Relaxed crystal structures

La2HgO2Te2 (P42/nmc), relaxed in HSE06:
{"group": "P4_2/nmc", "origin": 1, "cell": {"a": 4.211, "c": 19.784}, "sites": [["Hg", "2a", 0, 0, 0], ["Te", "4d", 0, 0.5, 0.0954], ["La", "4d", 0, 0.5, 0.3084], ["O", "4c", 0, 0, 0.2488]]}

Hg3Si4O8 (R-3m), relaxed in HSE06:
{"group": "R-3m", "cell": {"a": 5.272, "c": 42.605}, "sites": [["Hg", "3b", 0, 0, 0.5], ["Hg", "6c", 0, 0, 0.1368], ["Si", "6c", 0, 0, 0.2955], ["Si", "6c", 0, 0, 0.3711], ["O", "6c", 0, 0, 0.3333], ["O", "18h", 0.5, 0.5, 0.0503]]}

HgSi2O4 (R-3m), relaxed in HSE06:
{"group": "R-3m", "cell": {"a": 5.268, "c": 39.789}, "sites": [["Hg", "6c", 0, 0, 0.1472], ["Si", "6c", 0, 0, 0.2929], ["Si", "6c", 0, 0, 0.3738], ["O", "6c", 0, 0, 0.3333], ["O", "18h", 0.5, 0.5, 0.0539]]}

Hg7Si12O24 (P6/mmm), relaxed in HSE06:
{"group": "P6/mmm", "cell": {"a": 9.137, "c": 12.539}, "sites": [["Hg", "1a", 0, 0, 0], ["Hg", "6l", 0.2142, 0.4284, 0], ["Si", "12n", 0.3333, 0, 0.3716], ["O", "6i", 0.5, 0, 0.3292], ["O", "6k", 0.3334, 0, 0.5], ["O", "12o", 0.1667, 0.3334, 0.3292]]}

HgSi2O4 (Imma), relaxed in HSE06:
{"group": "Imma", "cell": {"a": 10.013, "b": 5.284, "c": 8.652}, "sites": [["Hg", "4e", 0, 0.25, 0.6036], ["Si", "8i", 0.1552, 0.25, 0.1004], ["O", "4e", 0, 0.25, 0.1518], ["O", "4c", 0.25, 0.25, 0.25], ["O", "8f", 0.1861, 0, 0]]}

HgSi2O4 (P3m1), relaxed in HSE06:
{"group": "P3m1", "cell": {"a": 5.268, "c": 13.689}, "sites": [["Hg", "1a", 0, 0, 0.4266], ["Hg", "1b", "1/3", "2/3", 0.5405], ["Si", "1b", "1/3", "2/3", 0.1177], ["Si", "1b", "1/3", "2/3", 0.8823], ["Si", "1c", "2/3", "1/3", 0.1177], ["Si", "1c", "2/3", "1/3", 0.8824], ["O", "1b", "1/3", "2/3", 0], ["O", "1c", "2/3", "1/3", 0], ["O", "3d", 0.5, 0.5, 0.1566], ["O", "3d", 0.5, 0.5, 0.8435]]}

HgSi2O4 (R-3m), relaxed in HSE06:
{"group": "R-3m", "cell": {"a": 13.657, "c": 14.776}, "sites": [["Hg", "18h", 0.0835, 0.167, 0.3864], ["Si", "36i", 1, 0.2271, 0.105], ["O", "18h", 0.9024, 0.0976, 0.1221], ["O", "18g", 0.3557, 0, 0.5], ["O", "18h", 0.1203, 0.2406, 0.1317], ["O", "18f", 0.2594, 0, 0]]}

HgSi2O4 (P-3m1), relaxed in HSE06:
{"group": "P-3m1", "cell": {"a": 5.272, "c": 24.257}, "sites": [["Hg", "2d", "1/3", "2/3", 0.0257], ["Hg", "2c", 0, 0, 0.0832], ["Si", "2d", "1/3", "2/3", 0.2597], ["Si", "2d", "1/3", "2/3", 0.7403], ["Si", "2d", "1/3", "2/3", 0.3925], ["Si", "2d", "1/3", "2/3", 0.6075], ["O", "2d", "1/3", "2/3", 0.3261], ["O", "2d", "1/3", "2/3", 0.6739], ["O", "6i", 0.5, 0.5, 0.2378], ["O", "6i", 0.5, 0.5, 0.4144]]}
